Relaxed point defects in HgCd4S5 (R3m)

Each is one defect in a periodic cell, named by the atoms that it adds and removes. Nearby atoms may have rearranged, and its site needn't be the most stable one. Unless it was free, the lattice is the bulk crystal's, which may come from another functional.

One S vacancy (Cd28Hg7S34, charge +2), relaxed in r2SCAN+rVV10:
69
Lattice="-8.2884 -7.1779 0 2.0721 -10.7669 0 0 -2.3926 16.8995" pbc="T T T"
Hg -2.033 -10.803 0.071
Hg 1.991 -10.758 0.085
Hg -2.01 -3.578 0.071
Hg -3.641 -14.641 0.189
Hg -6.197 -10.203 0.212
Hg -0.501 -7.428 0.218
S -4.144 -7.177 2.51
S -6.201 -17.981 2.578
S -4.163 -14.342 2.575
S -6.212 -10.775 2.595
S -2.045 -10.724 2.569
S 0.015 -7.158 2.595
S -2.118 -3.582 2.57
Cd -6.214 -15.602 3.404
Cd -0.004 -11.963 3.431
Cd -4.092 -11.938 3.4
Cd -4.164 -4.818 3.447
Cd -0.046 -4.746 3.407
Cd -6.179 -8.359 3.465
Cd -2.094 -8.344 3.46
S -6.214 -15.546 5.913
S -4.148 -11.963 5.91
S 0.003 -11.951 5.935
S -4.15 -4.785 5.944
S 0.005 -4.791 5.914
S -6.216 -8.364 5.96
S -2.073 -8.37 5.954
Cd -2.071 -13.15 6.743
Cd -0.005 -2.404 6.746
Cd -4.154 -16.738 6.782
Cd -6.212 -13.161 6.758
Cd -4.144 -9.582 6.763
Cd 0.013 -9.562 6.769
Cd -2.067 -5.971 6.76
S -4.162 -16.738 9.312
S -6.215 -13.173 9.291
S -2.048 -13.137 9.268
S -4.147 -9.572 9.285
S 0.017 -9.555 9.302
S -2.099 -5.967 9.283
S -0.002 -2.429 9.271
Cd -6.219 -18 10.055
Cd -4.102 -14.329 10.058
Cd -6.208 -10.778 10.078
Cd -2.065 -10.75 10.072
Cd -4.158 -7.184 10.077
Cd -0.034 -7.15 10.066
Cd -2.079 -3.589 10.108
S -6.224 -17.993 12.633
S -4.1 -14.338 12.636
S -2.097 -10.782 12.617
S -6.22 -10.737 12.623
S -4.12 -7.187 12.624
S -0.036 -7.147 12.645
S -2.075 -3.589 12.648
Cd -6.213 -15.556 12.879
Cd -2.047 -15.589 13.432
Cd -0.046 -11.967 13.417
Cd -4.181 -11.941 13.424
Cd -6.176 -8.353 13.434
Cd -2.075 -8.42 13.429
Cd 0.019 -4.743 13.424
S -2.022 -15.533 15.979
S -4.087 -12.005 15.972
S 0.001 -11.953 15.966
S -6.288 -8.403 15.981
S -2.113 -8.334 15.978
S -0.006 -4.77 15.975
Hg -4.188 -9.598 16.863

One S vacancy (Cd28Hg7S34, charge -2), loosely relaxed in r2SCAN+rVV10:
69
Lattice="-8.2884 -7.1779 0 2.0721 -10.7669 0 0 -2.3926 16.8995" pbc="T T T"
S -4.184 -14.329 2.216
S -6.221 -17.917 2.504
S -2.094 -10.749 2.533
S -4.16 -7.183 2.548
S -2.078 -3.592 2.539
S -6.225 -10.772 2.568
S -0.009 -7.183 2.594
Cd -4.253 -4.725 3.197
Cd -6.143 -15.495 3.27
Cd -4.163 -12.055 3.27
Cd 0.001 -11.946 3.297
Cd -6.243 -8.384 3.319
Cd -2.078 -8.367 3.368
Cd -0.003 -4.792 3.387
S -4.133 -4.786 5.822
S -6.191 -15.555 5.874
S -4.141 -11.992 5.871
S 0.008 -11.941 5.886
S -6.21 -8.38 5.903
S -2.082 -8.374 5.947
S -0.012 -4.785 5.958
Cd -4.114 -16.746 6.71
Cd -6.215 -13.176 6.744
Cd -2.055 -13.174 6.701
Cd -4.151 -9.61 6.735
Cd 0.021 -9.55 6.744
Cd -0.001 -2.379 6.741
Cd -2.094 -5.977 6.776
S -4.108 -16.758 9.262
S -6.213 -13.176 9.3
S -2.029 -13.16 9.256
S -4.125 -9.583 9.293
S 0.009 -9.559 9.305
S -2.018 -5.997 9.343
S 0.026 -2.395 9.287
Cd -6.194 -17.94 10.131
Cd -4.109 -14.357 10.106
Cd -6.197 -10.78 10.161
Cd -2.055 -10.784 10.175
Cd -4.117 -7.186 10.17
Cd -2.043 -3.586 10.173
Cd 0.049 -7.203 10.285
S -6.178 -17.985 12.647
S -4.078 -14.361 12.62
S -6.187 -10.793 12.686
S -2.074 -10.794 12.709
S -4.09 -7.171 12.696
S -1.999 -3.562 12.702
S 0.14 -7.269 12.831
Cd -2.007 -15.527 13.587
Cd -4.139 -12.014 13.614
Cd 0.037 -11.934 13.626
Cd -6.171 -8.402 13.588
Cd -2.035 -8.396 13.63
Cd 0.041 -4.821 13.622
Cd -6.015 -15.656 13.735
Hg -4.697 -16.348 16.026
S -2.069 -15.404 16.09
S -4.38 -12.28 16.122
S 0.053 -11.552 16.132
S -2.228 -8.515 16.131
S -6.186 -8.283 16.09
S -0.018 -4.763 16.126
Hg 2.036 -13.088 16.743
Hg -6.497 -13.849 16.84
Hg -1.949 -12.96 16.811
Hg -2.181 -6.047 16.8
Hg -4.37 -9.86 16.854
Hg 0.286 -8.892 16.882

One S vacancy (Cd28Hg7S34, charge +1, atomic moments summing to 0.6 μB), relaxed in r2SCAN+rVV10:
69
Lattice="-8.2884 -7.1779 0 2.0721 -10.7669 0 0 -2.3926 16.8995" pbc="T T T"
Hg -1.97 -10.422 0.007
Hg -0.108 -0.136 0.007
Hg -3.68 -14.585 0.14
S -6.227 -17.95 2.538
S -6.245 -10.814 2.522
S -2.058 -10.729 2.536
S -4.161 -7.158 2.507
S 0.035 -7.119 2.48
S -2.097 -3.59 2.526
S -4.167 -14.333 2.568
Cd -6.215 -8.394 3.327
Cd -2.057 -8.321 3.32
Cd -6.259 -15.56 3.372
Cd -0.012 -11.976 3.385
Cd -4.135 -11.91 3.374
Cd -4.151 -4.78 3.422
Cd -0.037 -4.777 3.427
S -6.228 -15.548 5.905
S -4.145 -11.955 5.906
S -0.01 -11.956 5.917
S -6.215 -8.384 5.87
S -2.061 -8.344 5.864
S -4.165 -4.787 5.939
S -0.007 -4.775 5.942
Cd -4.171 -16.771 6.741
Cd -4.124 -9.553 6.721
Cd -6.214 -13.158 6.756
Cd -2.079 -13.154 6.76
Cd -0.016 -9.561 6.754
Cd -2.08 -5.975 6.761
Cd 0.001 -2.375 6.75
S -4.163 -16.752 9.289
S -6.22 -13.169 9.301
S -2.072 -13.15 9.297
S -4.134 -9.559 9.264
S -0.017 -9.563 9.302
S -2.089 -5.952 9.299
S 0.005 -2.401 9.288
Cd -6.233 -17.961 10.097
Cd -4.13 -14.358 10.108
Cd -6.194 -10.765 10.098
Cd -2.086 -10.768 10.143
Cd -4.151 -7.175 10.106
Cd -0.031 -7.163 10.103
Cd -2.071 -3.567 10.147
S -6.216 -10.75 12.646
S -6.235 -17.975 12.669
S -4.122 -14.354 12.678
S -0.019 -14.31 12.691
S -2.107 -10.79 12.689
S -4.129 -7.164 12.654
S -0.073 -7.149 12.676
Cd -6.249 -15.54 13.057
Cd -2.047 -15.574 13.532
Cd -4.182 -11.959 13.54
Cd -6.187 -8.357 13.47
Cd -2.114 -8.414 13.538
Cd -0.006 -4.731 13.476
Cd -0.038 -11.945 13.583
S -6.262 -8.412 16.015
S -0.021 -4.879 16.003
S -2.039 -15.38 16.063
S -4.313 -12.191 16.072
S 0.13 -11.661 16.101
S -2.078 -8.484 16.064
Hg 0.414 -9.048 16.825
Hg -6.39 -13.657 16.869
Hg -4.219 -9.768 16.855
Hg -2.157 -6.08 16.856

One S vacancy (Cd28Hg7S34, charge -1, atomic moments summing to 0.7 μB), relaxed in r2SCAN+rVV10:
69
Lattice="-8.2884 -7.1779 0 2.0721 -10.7669 0 0 -2.3926 16.8995" pbc="T T T"
S -4.198 -14.319 2.244
S -6.226 -17.929 2.522
S -6.242 -10.803 2.465
S -2.097 -10.741 2.525
S -4.172 -7.166 2.539
S 0.019 -7.151 2.509
S -2.099 -3.582 2.533
Cd -4.254 -4.72 3.24
Cd -6.162 -15.504 3.296
Cd -4.173 -12.021 3.285
Cd -0.017 -11.945 3.333
Cd -6.239 -8.42 3.296
Cd -2.062 -8.34 3.316
Cd -0.019 -4.775 3.381
S -4.146 -4.785 5.838
S -6.198 -15.554 5.874
S -4.141 -11.982 5.864
S -0.001 -11.951 5.905
S -6.209 -8.39 5.873
S -2.064 -8.361 5.891
S -0.005 -4.776 5.94
Cd -4.126 -16.762 6.717
Cd -6.21 -13.17 6.745
Cd -2.07 -13.176 6.733
Cd -4.131 -9.589 6.714
Cd 0.012 -9.553 6.745
Cd -2.088 -5.976 6.762
Cd 0.004 -2.374 6.757
S -4.109 -16.761 9.275
S -6.203 -13.174 9.302
S -2.051 -13.179 9.289
S -4.116 -9.581 9.272
S 0.013 -9.567 9.305
S -2.015 -5.996 9.327
S 0.024 -2.376 9.308
Cd -6.19 -10.772 10.141
Cd -6.191 -17.923 10.164
Cd -4.128 -14.374 10.152
Cd -2.055 -10.789 10.159
Cd -4.107 -7.191 10.152
Cd -2.04 -3.593 10.163
Cd 0.051 -7.203 10.252
S -6.178 -17.934 12.709
S -4.109 -14.377 12.694
S -6.189 -10.781 12.676
S -2.064 -10.793 12.7
S -4.085 -7.178 12.688
S -2.007 -3.572 12.704
S 0.136 -7.26 12.811
Cd -2.003 -15.547 13.575
Cd -4.133 -11.987 13.596
Cd 0.033 -11.948 13.604
Cd -6.165 -8.397 13.555
Cd -2.028 -8.396 13.594
Cd 0.044 -4.818 13.589
Cd -6.056 -15.621 13.774
S -2.17 -15.434 16.083
S -4.372 -12.164 16.111
S 0.078 -11.672 16.125
S -2.102 -8.488 16.113
S -6.241 -8.231 16.066
S 0.007 -4.855 16.108
Hg -4.764 -16.353 16.352
Hg -6.416 -13.842 16.759
Hg -2.004 -12.976 16.821
Hg -8.276 -9.593 16.811
Hg 0.376 -9.067 16.809
Hg -2.232 -6.022 16.821
Hg -4.31 -9.711 16.859

One Hg vacancy (Cd28Hg6S35, charge -2), relaxed in r2SCAN+rVV10:
69
Lattice="-8.2884 -7.1779 0 2.0721 -10.7669 0 0 -2.3926 16.8995" pbc="T T T"
S -6.215 -17.953 2.329
S -4.168 -14.366 2.526
S -2.057 -10.782 2.538
S -6.211 -10.749 2.529
S -4.147 -7.192 2.533
S 0.016 -7.177 2.525
S -2.083 -3.581 2.526
Cd -6.221 -15.676 3.287
Cd -4.145 -11.971 3.301
Cd 0.103 -11.917 3.294
Cd -2.059 -8.381 3.314
Cd -6.31 -8.318 3.296
Cd -4.154 -4.79 3.31
Cd 0.002 -4.78 3.307
S -6.217 -15.55 5.885
S -4.145 -11.965 5.887
S -0.004 -11.967 5.89
S -6.209 -8.378 5.89
S -2.066 -8.375 5.895
S -4.148 -4.789 5.892
S -0.002 -4.781 5.89
Cd -4.152 -16.755 6.729
Cd -6.217 -13.163 6.723
Cd -2.072 -13.163 6.727
Cd -4.139 -9.575 6.729
Cd 0.01 -9.578 6.73
Cd -2.072 -5.982 6.729
Cd 0.002 -2.386 6.727
S -4.145 -16.746 9.28
S -6.217 -13.154 9.275
S -2.074 -13.156 9.278
S -4.139 -9.571 9.282
S 0 -9.564 9.282
S -2.077 -5.979 9.279
S -0.001 -2.391 9.278
Cd -4.146 -14.354 10.148
Cd -6.217 -17.946 10.155
Cd -6.216 -10.762 10.155
Cd -2.065 -10.768 10.158
Cd -4.148 -7.179 10.155
Cd 0 -7.171 10.151
Cd -2.072 -3.587 10.155
S -6.217 -17.949 12.672
S -4.146 -14.351 12.672
S 0 -14.353 12.671
S -6.221 -10.762 12.671
S -2.056 -10.772 12.686
S -4.16 -7.183 12.683
S -0.003 -7.159 12.678
Cd -6.222 -15.56 13.562
Cd -2.065 -15.549 13.571
Cd -4.151 -11.954 13.568
Cd 0.01 -11.969 13.645
Cd -6.225 -8.378 13.646
Cd -2.074 -8.372 13.565
Cd -0.001 -4.775 13.639
S -6.22 -15.537 16.078
S -2.101 -15.547 16.088
S 0.288 -12.133 16.118
S -4.131 -11.961 16.085
S -6.499 -8.539 16.119
S -2.068 -8.358 16.09
S 0.005 -4.466 16.112
Hg -4.138 -16.94 16.798
Hg -6.377 -13.087 16.806
Hg -1.919 -13.044 16.819
Hg -0.013 -9.764 16.8
Hg -4.296 -9.47 16.814
Hg -1.915 -5.874 16.799

One Hg vacancy (Cd28Hg6S35, charge -1, atomic moments summing to 0.7 μB), relaxed in r2SCAN+rVV10:
69
Lattice="-8.2884 -7.1779 0 2.0721 -10.7669 0 0 -2.3926 16.8995" pbc="T T T"
S -6.208 -17.955 2.284
S -4.172 -14.367 2.541
S -2.055 -10.785 2.531
S -6.209 -10.747 2.531
S -4.146 -7.191 2.528
S 0.015 -7.182 2.523
S -2.081 -3.573 2.54
Cd -6.232 -15.698 3.305
Cd -4.143 -11.964 3.328
Cd 0.118 -11.893 3.309
Cd -2.063 -8.383 3.336
Cd -6.32 -8.305 3.311
Cd -4.154 -4.792 3.336
Cd 0.003 -4.784 3.326
S -6.217 -15.553 5.881
S -4.145 -11.965 5.891
S -0.002 -11.963 5.884
S -6.21 -8.377 5.886
S -2.066 -8.376 5.898
S -4.148 -4.788 5.898
S -0.002 -4.781 5.891
Cd -4.153 -16.756 6.734
Cd -6.218 -13.165 6.727
Cd -2.069 -13.16 6.73
Cd -4.141 -9.573 6.733
Cd 0.01 -9.578 6.739
Cd -2.071 -5.983 6.736
Cd 0.002 -2.385 6.73
S -4.145 -16.746 9.283
S -6.218 -13.155 9.276
S -2.075 -13.154 9.279
S -4.14 -9.571 9.282
S 0 -9.563 9.287
S -2.077 -5.978 9.283
S -0.002 -2.39 9.278
Cd -6.217 -17.946 10.142
Cd -4.145 -14.353 10.136
Cd -6.217 -10.762 10.136
Cd -2.066 -10.767 10.147
Cd -4.148 -7.18 10.142
Cd 0 -7.17 10.142
Cd -2.073 -3.586 10.141
S -6.223 -17.947 12.671
S -4.146 -14.352 12.673
S -0.003 -14.349 12.669
S -6.218 -10.763 12.666
S -2.06 -10.769 12.685
S -4.16 -7.185 12.681
S -0.003 -7.158 12.681
Cd -6.219 -15.56 13.535
Cd -2.064 -15.554 13.539
Cd -4.147 -11.958 13.542
Cd -2.072 -8.372 13.538
Cd 0.005 -11.968 13.618
Cd -6.229 -8.382 13.599
Cd 0.001 -4.768 13.592
S -2.102 -15.553 16.077
S -6.242 -15.537 16.073
S 0.285 -12.13 16.103
S -4.114 -11.967 16.079
S -6.448 -8.49 16.098
S -2.069 -8.363 16.084
S -0.003 -4.554 16.094
Hg -6.33 -13.08 16.846
Hg -1.907 -13.05 16.843
Hg -0.023 -9.768 16.832
Hg -4.291 -9.485 16.84
Hg -4.164 -16.877 16.864
Hg -1.97 -5.899 16.862

One Cd vacancy (Cd27Hg7S35, charge -2), relaxed in r2SCAN+rVV10:
69
Lattice="-8.2884 -7.1779 0 2.0721 -10.7669 0 0 -2.3926 16.8995" pbc="T T T"
S -6.219 -17.938 2.528
S -4.141 -14.354 2.519
S -6.218 -10.765 2.513
S -2.077 -10.77 2.53
S -4.144 -7.176 2.541
S -0.001 -7.177 2.519
S -2.064 -3.585 2.528
Cd -6.22 -8.377 3.35
Cd -6.214 -15.546 3.356
Cd -4.152 -11.966 3.359
Cd 0 -11.961 3.357
Cd -2.068 -8.379 3.353
Cd -4.137 -4.78 3.351
Cd 0.008 -4.789 3.358
S -6.216 -15.55 5.903
S -4.148 -11.961 5.91
S -0.004 -11.96 5.907
S -6.215 -8.371 5.902
S -2.07 -8.373 5.905
S -4.143 -4.784 5.903
S 0.002 -4.78 5.908
Cd -4.145 -16.746 6.782
Cd -6.218 -13.164 6.787
Cd -2.075 -13.161 6.778
Cd -4.143 -9.568 6.775
Cd 0.005 -9.568 6.784
Cd -2.069 -5.981 6.777
Cd 0.001 -2.387 6.777
S -4.158 -16.735 9.296
S -6.22 -13.171 9.3
S -2.091 -13.164 9.303
S -4.146 -9.566 9.302
S 0.009 -9.56 9.298
S -2.057 -5.988 9.302
S 0.001 -2.368 9.301
Cd -6.226 -10.783 10.17
Cd -2.054 -10.764 10.173
Cd -4.157 -7.159 10.171
Cd -2.071 -3.586 10.167
Cd -6.218 -17.927 10.285
Cd -4.157 -14.359 10.289
Cd 0.009 -7.185 10.291
S -6.216 -17.734 12.748
S 0.006 -14.345 12.694
S -6.211 -10.757 12.692
S -2.08 -10.757 12.695
S -4.144 -7.173 12.693
S -4.321 -14.452 12.753
S 0.178 -7.284 12.754
Cd -2.17 -15.485 13.439
Cd -4.135 -12.076 13.442
Cd 0.105 -11.895 13.441
Cd -6.321 -8.319 13.439
Cd -1.979 -8.302 13.445
Cd 0.003 -4.904 13.437
S -6.215 -15.558 15.702
S -2.083 -15.573 16.019
S -4.18 -11.965 16.024
S -0.019 -11.933 16.022
S -2.056 -8.391 16.026
S -6.205 -8.342 16.018
S 0.033 -4.774 16.018
Hg -4.292 -16.659 16.814
Hg -6.22 -13.345 16.802
Hg -2.086 -13.169 16.818
Hg 2.071 -13.137 16.818
Hg -4.144 -9.572 16.838
Hg 0.151 -9.476 16.812
Hg -2.05 -5.98 16.817

One Cd vacancy (Cd27Hg7S35, charge -1, atomic moments summing to 0.7 μB), relaxed in r2SCAN+rVV10:
69
Lattice="-8.2884 -7.1779 0 2.0721 -10.7669 0 0 -2.3926 16.8995" pbc="T T T"
S -6.22 -17.939 2.526
S -4.141 -14.352 2.511
S -6.216 -10.768 2.504
S -2.075 -10.767 2.527
S -4.144 -7.177 2.539
S 0.004 -7.173 2.51
S -2.065 -3.585 2.527
Cd -6.213 -15.545 3.363
Cd -4.149 -11.964 3.368
Cd -0.001 -11.962 3.369
Cd -6.222 -8.378 3.357
Cd -2.065 -8.374 3.36
Cd -4.14 -4.778 3.36
Cd 0.006 -4.787 3.37
S -6.217 -15.549 5.902
S -4.148 -11.96 5.91
S -0.007 -11.96 5.912
S -6.216 -8.372 5.901
S -2.069 -8.37 5.904
S -4.144 -4.784 5.904
S 0.003 -4.777 5.912
Cd -4.146 -16.747 6.771
Cd -6.217 -13.163 6.783
Cd -2.078 -13.163 6.778
Cd -4.141 -9.566 6.77
Cd 0.004 -9.567 6.779
Cd -2.068 -5.979 6.774
Cd -0.001 -2.383 6.776
S -4.156 -16.738 9.293
S -6.226 -13.169 9.303
S -2.098 -13.168 9.31
S -4.147 -9.565 9.301
S 0.003 -9.559 9.299
S -2.056 -5.986 9.304
S -0.003 -2.361 9.308
Cd -6.225 -10.779 10.152
Cd -2.059 -10.766 10.156
Cd -4.152 -7.16 10.155
Cd -2.073 -3.586 10.152
Cd -6.217 -17.917 10.256
Cd -4.168 -14.366 10.26
Cd 0.007 -7.187 10.279
S -6.214 -17.752 12.742
S -4.308 -14.441 12.746
S 0.006 -14.334 12.695
S -6.231 -10.756 12.688
S -2.09 -10.766 12.693
S -4.136 -7.174 12.691
S 0.188 -7.293 12.753
Cd -2.159 -15.495 13.439
Cd -6.299 -8.319 13.443
Cd -1.974 -8.309 13.441
Cd -0.007 -4.912 13.437
Cd -4.157 -12.053 13.455
Cd 0.082 -11.893 13.454
S -6.2 -15.566 15.667
S -2.075 -15.568 16.017
S -4.183 -11.972 16.026
S -0.007 -11.927 16.026
S -2.051 -8.399 16.02
S -6.205 -8.344 16.018
S 0.034 -4.785 16.015
Hg -6.213 -20.324 16.841
Hg -4.289 -16.65 16.83
Hg -6.228 -13.361 16.823
Hg -2.084 -13.162 16.84
Hg 0.161 -9.46 16.829
Hg -2.052 -5.987 16.841
Hg -4.146 -9.567 16.862

One interstitial S atom (Cd28Hg7S36, charge -2), relaxed in r2SCAN+rVV10:
71
Lattice="-8.2884 -7.1779 0 2.0721 -10.7669 0 0 -2.3926 16.8995" pbc="T T T"
Hg -6.217 -10.778 0.035
Hg -2.069 -10.769 0.04
Hg -0.009 -7.179 0.027
Hg -2.069 -3.583 0.027
S -4.116 -14.09 2.376
S 1.83 -10.888 2.374
S -3.92 -7.318 2.377
S 0.141 -7.16 2.549
S -2.128 -3.715 2.546
S -2.072 -10.761 2.551
S -6.293 -10.65 2.554
Cd -0.087 -12.093 3.35
Cd -6.136 -15.58 3.416
Cd -4.21 -11.83 3.35
Cd -1.918 -8.378 3.351
Cd -6.242 -8.288 3.424
Cd -4.199 -4.839 3.429
Cd 0.001 -4.782 3.385
S -4.142 -16.743 4.228
S -4.082 -12.023 5.893
S 0.024 -11.881 5.891
S -2.165 -8.396 5.891
S 0.005 -4.782 5.906
S -6.421 -15.418 6.125
S -6.249 -8.611 6.123
S -3.927 -4.685 6.127
Cd -4.151 -16.755 6.69
Cd -6.201 -13.063 6.783
Cd -1.977 -13.101 6.792
Cd -4.15 -9.68 6.794
Cd -0.107 -9.524 6.795
Cd -1.987 -6.042 6.781
Cd -0.097 -2.435 6.797
S -4.146 -16.753 9.245
S -6.199 -13.097 9.332
S -2.081 -13.126 9.34
S -4.119 -9.576 9.34
S -0.028 -9.601 9.341
S -2.036 -6.015 9.331
S -0.051 -2.408 9.343
Cd -6.204 -17.943 10.084
Cd -4.149 -14.372 10.066
Cd -6.224 -10.713 10.133
Cd -4.15 -7.168 10.083
Cd 0.053 -7.197 10.084
Cd -2.114 -3.622 10.117
Cd -2.079 -10.767 10.199
S -6.208 -17.943 12.622
S -4.143 -14.386 12.603
S -4.147 -7.171 12.62
S 0.011 -7.18 12.608
S -2.063 -3.579 12.643
S -6.218 -10.756 12.661
S -2.097 -10.761 12.706
Cd -6.221 -15.554 13.466
Cd -2.058 -15.548 13.461
Cd -4.167 -12.01 13.466
Cd 0.004 -11.95 13.462
Cd -6.211 -8.362 13.492
Cd -2.063 -8.345 13.464
Cd 0.002 -4.801 13.46
S -6.25 -15.534 15.965
S -2.022 -15.527 15.959
S -4.153 -12.026 15.967
S -0.038 -11.932 15.964
S -6.212 -8.373 15.993
S -2.037 -8.35 15.965
S 0.001 -4.83 15.962
Hg -4.136 -16.713 16.835
Hg -4.11 -9.603 16.834
Hg -0.034 -2.414 16.83

One interstitial S atom (Cd28Hg7S36, charge -1, atomic moments summing to 0.7 μB), relaxed in r2SCAN+rVV10:
71
Lattice="-8.2884 -7.1779 0 2.0721 -10.7669 0 0 -2.3926 16.8995" pbc="T T T"
Hg -6.223 -10.769 0.01
Hg -2.073 -10.756 0.015
Hg -4.195 -7.174 0.019
Hg -2.086 -3.591 0.004
S -4.149 -14.079 2.368
S 1.828 -10.861 2.359
S -6.318 -10.68 2.54
S -2.106 -10.704 2.541
S -4.089 -7.225 2.516
S 0.032 -7.161 2.529
S -2.126 -3.657 2.539
Cd -6.173 -15.549 3.245
Cd -0.119 -12.036 3.342
Cd -4.218 -11.808 3.35
Cd -2.025 -8.339 3.4
Cd -0.028 -4.789 3.386
Cd -6.369 -8.35 3.463
Cd -4.204 -4.701 3.462
S -4.17 -16.722 4.234
S -4.044 -12.024 5.881
S 0.069 -11.932 5.879
S -2.083 -8.412 5.933
S 0.058 -4.838 5.906
S -6.256 -15.502 5.976
S -6.204 -8.62 6.103
S -3.898 -4.702 6.108
Cd -6.131 -13.13 6.747
Cd 0.012 -9.567 6.742
Cd -4.01 -16.826 6.757
Cd -1.954 -13.105 6.811
Cd -4.091 -9.687 6.81
Cd -1.949 -6.05 6.814
Cd -0.05 -2.485 6.802
S -4.13 -16.75 9.282
S -6.202 -13.138 9.288
S -2.069 -13.12 9.341
S -4.119 -9.583 9.343
S 0.008 -9.587 9.285
S -2.039 -6.015 9.346
S -0.032 -2.419 9.335
Cd -6.201 -17.955 10.089
Cd -4.139 -14.355 10.092
Cd -6.216 -10.754 10.125
Cd -4.14 -7.183 10.121
Cd 0.046 -7.203 10.109
Cd -2.102 -3.617 10.125
Cd -2.049 -10.745 10.179
S -6.205 -17.944 12.623
S -4.147 -14.361 12.627
S -0.007 -7.195 12.631
S -2.067 -3.581 12.649
S -6.216 -10.77 12.655
S -2.091 -10.755 12.692
S -4.15 -7.175 12.651
Cd 0.004 -11.949 13.448
Cd -0.001 -4.805 13.445
Cd -6.22 -15.556 13.458
Cd -2.066 -15.545 13.455
Cd -4.156 -11.984 13.494
Cd -6.217 -8.378 13.486
Cd -2.078 -8.359 13.503
S -6.263 -15.528 15.968
S -2.037 -15.514 15.965
S -4.162 -11.966 16.012
S -0.044 -11.929 15.958
S -6.25 -8.36 15.999
S -2.105 -8.376 16.018
S -0.016 -4.839 15.958
Hg -4.142 -16.697 16.802
Hg -0.059 -2.438 16.789
Hg -0.019 -9.566 16.886

One interstitial Hg atom (Cd28Hg8S35, charge +2), relaxed in r2SCAN+rVV10:
71
Lattice="-8.2884 -7.1779 0 2.0721 -10.7669 0 0 -2.3926 16.8995" pbc="T T T"
Hg -4.32 -7.39 0.018
Hg -4.147 -14.516 0.151
Hg -6.191 -11.112 0.164
Hg -2.06 -4.782 0.76
S -6.185 -17.874 2.486
S -2.099 -10.7 2.492
S -4.135 -7.101 2.515
S -0.004 -7.123 2.49
S -4.148 -14.282 2.603
S -6.236 -10.698 2.592
S -2.073 -3.567 2.77
Cd 0.006 -11.78 3.329
Cd -6.241 -15.503 3.403
Cd -4.137 -11.876 3.422
Cd -6.205 -8.285 3.395
Cd -2.069 -8.319 3.377
Cd -4.244 -4.777 3.548
Cd 0.095 -4.808 3.535
S -0.006 -11.934 5.833
S -6.231 -15.534 5.902
S -4.143 -11.931 5.918
S -6.218 -8.344 5.893
S -2.071 -8.338 5.878
S -4.169 -4.764 6.02
S 0.005 -4.766 6.004
Cd -0.018 -9.556 6.731
Cd -4.137 -9.531 6.723
Cd -0.013 -2.338 6.722
Cd -4.187 -16.744 6.781
Cd -6.193 -13.155 6.76
Cd -2.059 -13.102 6.752
Cd -2.077 -5.978 6.777
S -4.121 -9.532 9.237
S -0.018 -9.55 9.25
S -0.016 -2.347 9.24
S -4.163 -16.73 9.293
S -6.231 -13.128 9.267
S -2.06 -13.116 9.272
S -2.069 -5.957 9.292
Cd -4.146 -14.319 10.01
Cd -6.211 -10.715 9.981
Cd -6.243 -17.916 10.076
Cd -2.077 -10.737 10.1
Cd -4.147 -7.154 10.054
Cd 0.002 -7.169 10.067
Cd -2.065 -3.561 10.062
S -4.214 -14.283 12.544
S -6.155 -10.677 12.516
S -6.249 -17.92 12.614
S -2.065 -10.715 12.648
S -4.142 -7.125 12.599
S 0.014 -7.137 12.617
S -2.065 -3.585 12.619
Cd -2.162 -15.485 13.262
Cd -6.225 -8.314 13.335
Cd -2.068 -8.294 13.35
Cd 0.107 -4.72 13.269
Cd -6.217 -15.535 13.389
Cd -0.012 -11.955 13.407
Cd -4.145 -11.917 13.376
S -6.155 -15.687 15.938
S -2.321 -15.398 15.863
S -4.363 -12.056 15.917
S -2.064 -8.729 15.916
S -6.122 -8.332 15.885
Hg -2.058 -4.773 15.946
S 0.287 -4.713 15.878
S -0.003 -12.136 15.96
Hg -2.245 -12.932 16.892
Hg 0.18 -9.812 16.868
Hg -8.132 -9.452 16.88

One interstitial Hg atom (Cd28Hg8S35, charge +1, atomic moments summing to 0.7 μB), relaxed in r2SCAN+rVV10:
71
Lattice="-8.2884 -7.1779 0 2.0721 -10.7669 0 0 -2.3926 16.8995" pbc="T T T"
Hg -4.31 -7.372 0.012
Hg -4.143 -14.491 0.14
Hg -6.187 -11.087 0.15
Hg -2.045 -4.731 0.728
S -6.189 -17.881 2.498
S -2.101 -10.709 2.505
S -4.138 -7.105 2.528
S -0.014 -7.131 2.5
S -4.154 -14.294 2.622
S -6.236 -10.708 2.611
S -2.073 -3.568 2.802
Cd 0.003 -11.796 3.325
Cd -6.248 -15.508 3.394
Cd -4.14 -11.89 3.418
Cd -6.206 -8.296 3.388
Cd -2.075 -8.327 3.37
Cd -4.241 -4.78 3.54
Cd 0.09 -4.817 3.528
S -0.007 -11.928 5.844
S -6.235 -15.536 5.907
S -4.14 -11.931 5.927
S -6.22 -8.343 5.898
S -2.074 -8.339 5.883
S -4.169 -4.767 6.025
S 0.005 -4.77 6.008
Cd -2.056 -13.107 6.745
Cd -0.021 -9.553 6.73
Cd -4.14 -9.531 6.718
Cd -0.014 -2.341 6.713
Cd -4.189 -16.743 6.775
Cd -6.191 -13.158 6.75
Cd -2.078 -5.979 6.773
S -4.12 -9.529 9.233
S -0.018 -9.547 9.249
S -0.017 -2.346 9.233
S -4.164 -16.73 9.289
S -6.231 -13.127 9.259
S -2.059 -13.118 9.266
S -2.069 -5.957 9.29
Cd -4.147 -14.318 10.012
Cd -6.21 -10.715 9.979
Cd -6.243 -17.917 10.08
Cd -2.077 -10.738 10.1
Cd -4.148 -7.152 10.059
Cd 0.003 -7.167 10.072
Cd -2.064 -3.56 10.066
S -4.219 -14.278 12.533
S -6.15 -10.673 12.502
S -6.25 -17.919 12.607
S -2.063 -10.715 12.633
S -4.142 -7.123 12.593
S 0.014 -7.134 12.61
S -2.063 -3.582 12.61
Cd -2.167 -15.481 13.275
Cd 0.115 -4.716 13.284
Cd -6.216 -15.533 13.412
Cd -4.143 -11.912 13.395
Cd -0.012 -11.95 13.427
Cd -6.226 -8.315 13.357
Cd -2.069 -8.294 13.368
S -6.177 -15.687 15.942
S -2.339 -15.403 15.852
S -4.346 -12.047 15.92
S -2.069 -8.736 15.905
S -6.123 -8.329 15.889
Hg -2.05 -4.765 15.922
S 0.32 -4.703 15.868
S -0.001 -12.153 15.963
Hg -2.24 -12.959 16.887
Hg 0.169 -9.814 16.858
Hg -8.126 -9.46 16.876
